Relaxed point defects in NbCu3Te4 (P-43m)

Each is one defect in a periodic cell, named by the atoms that it adds and removes. Nearby atoms may have rearranged, and its site needn't be the most stable one. Unless it was free, the lattice is the bulk crystal's, which may come from another functional.

One interstitial H atom (Cu18HNb6Te24, charge +1), loosely relaxed in r2SCAN+rVV10:
49
Lattice="-5.9054 -5.9054 5.9054 -5.9054 5.9054 5.9054 -5.9054 0 -11.8107" pbc="T T T"
Cu -5.914 -0.093 -8.814
Te -7.442 1.5 -7.442
Nb -11.82 -0.009 -5.888
Cu -8.869 -0.013 -5.893
Nb -5.923 -0.031 -5.869
Cu -2.967 -0.008 -5.871
Cu -11.809 2.941 -5.865
Te -7.468 -1.553 -4.34
Te -10.275 1.514 -4.344
Te -10.403 -4.302 -4.241
Cu -11.8 -0.048 -2.948
Cu -5.925 -0.017 -2.923
Te -13.333 1.508 -1.56
Te -7.457 -4.394 -1.506
Te -16.191 -1.5 -1.474
Te -10.267 -1.538 -1.498
Te -4.387 -1.546 -1.512
Te -7.456 1.523 -1.51
Te -10.273 4.33 -1.491
Cu -11.815 -2.981 -0.001
Cu -5.922 -2.96 0.027
Cu -14.75 0.001 0.034
Nb -11.823 -0.025 0.031
Cu -8.866 -0.001 0.036
Nb -5.925 -0.013 0.033
Cu -2.982 -0.015 0.03
Nb -0.063 -0.014 0.036
Cu -11.839 2.923 0.031
Cu -5.908 2.948 0.014
H -14.634 1.101 1.166
Te -10.297 -4.391 1.562
Te -13.351 -1.596 1.569
Te -1.565 -1.563 1.555
Te -7.457 -1.542 1.576
Te -10.296 1.51 1.568
Te -4.378 1.531 1.56
Te -7.449 4.354 1.567
Cu -11.832 -0.025 2.98
Cu -5.91 0 2.972
Te -7.467 -4.407 4.383
Te -10.276 -1.537 4.388
Te -4.375 -1.538 4.371
Te -7.44 1.538 4.387
Cu -5.925 -2.954 5.87
Nb -11.824 -0.019 5.932
Cu -8.863 0.004 5.917
Te -7.451 -1.559 7.45
Te -10.28 1.523 7.462
Cu -11.81 -0.002 8.873

One interstitial H atom (Cu18HNb6Te24, charge -1), loosely relaxed in r2SCAN+rVV10:
49
Lattice="-5.9054 -5.9054 5.9054 -5.9054 5.9054 5.9054 -5.9054 0 -11.8107" pbc="T T T"
Cu -5.908 0.01 -8.867
Te -7.435 1.545 -7.446
Cu -8.861 0.011 -5.919
Nb -5.915 -0.002 -5.912
Te -10.28 -4.368 -4.384
Te -7.455 -1.523 -4.372
Te -10.28 1.523 -4.377
Cu -5.908 0.012 -2.966
Cu -11.812 0 -2.911
Te -10.254 -1.57 -1.593
Te -4.376 -1.522 -1.553
Te -13.384 1.565 -1.639
Te -10.278 4.378 -1.551
Te -7.445 -4.372 -1.547
Te -7.454 1.52 -1.543
Cu -8.864 -5.897 -0.012
Cu -11.814 -2.869 -0.008
Cu -5.911 -2.947 -0.009
Cu -14.764 0.016 -0.011
Cu -8.928 -0.013 -0.028
Nb -5.917 -0.002 -0.007
Cu -2.957 0.008 -0.014
Cu -11.826 2.958 0.002
Cu -5.91 2.955 -0.015
Nb -11.901 0.088 0.066
H -12.944 1.148 1.087
Te -10.282 -4.362 1.512
Te -7.457 -1.524 1.52
Te -1.539 -1.526 1.526
Te -4.369 1.535 1.523
Te -10.193 1.553 1.549
Te -7.447 4.377 1.526
Te -13.386 -1.599 1.566
Cu -11.809 0.006 2.938
Cu -5.91 0.002 2.938
Te -10.275 -1.532 4.348
Te -7.442 -4.371 4.35
Te -4.371 -1.522 4.355
Te -7.444 1.537 4.353
Cu -5.912 -2.946 5.893
Nb -11.815 -0.004 5.887
Cu -8.86 -0.001 5.887
Nb -5.914 0 5.897
Cu -5.903 2.957 5.894
Te -7.442 -1.525 7.435
Te -10.272 1.534 7.421
Cu -11.808 0.001 8.843
Te -10.269 -1.529 10.258
Nb -11.808 -0.002 11.796

One interstitial H atom (Cu18HNb6Te24, atomic moments summing to 0.7 μB), loosely relaxed in r2SCAN+rVV10:
49
Lattice="-5.9054 -5.9054 5.9054 -5.9054 5.9054 5.9054 -5.9054 0 -11.8107" pbc="T T T"
Nb -5.933 0.012 -11.764
Cu -5.957 -0.027 -8.815
Te -7.486 1.511 -7.408
Cu -8.894 -0.029 -5.878
Nb -5.951 -0.028 -5.865
Cu -2.991 -0.026 -5.857
Cu -11.804 2.965 -5.9
Te -10.294 1.518 -4.356
Te -10.37 -4.329 -4.286
Te -7.49 -1.568 -4.343
Cu -11.828 -0.009 -2.936
Cu -5.96 -0.034 -2.912
Te -13.365 1.581 -1.666
Te -7.491 -4.401 -1.499
Te -16.143 -1.473 -1.469
Te -10.342 -1.545 -1.515
Te -4.416 -1.549 -1.496
Te -7.497 1.505 -1.49
Te -10.306 4.362 -1.509
Cu -11.831 -2.967 0.023
Cu -5.956 -2.971 0.037
Cu -8.953 -0.032 0.031
Nb -5.958 -0.021 0.044
Cu -2.986 -0.013 0.028
Cu -11.867 2.938 -0.014
Cu -5.936 2.934 0.032
Nb -11.961 0.021 0.067
Cu -14.756 0.108 0.135
H -13.445 0.841 0.871
Te -10.317 -4.404 1.576
Te -13.36 -1.692 1.63
Te -1.561 -1.55 1.55
Te -7.5 -1.547 1.574
Te -10.343 1.513 1.565
Te -4.4 1.514 1.569
Te -7.455 4.362 1.588
Cu -11.867 -0.051 2.994
Cu -5.946 -0.017 2.979
Te -7.473 -4.385 4.393
Te -10.299 -1.541 4.406
Te -4.405 -1.54 4.384
Te -7.458 1.551 4.381
Cu -5.952 -2.943 5.919
Nb -11.844 -0.016 5.942
Cu -8.879 0.019 5.915
Nb -5.941 -0.001 5.923
Te -7.484 -1.527 7.458
Te -10.296 1.534 7.459
Cu -11.809 0.006 8.895
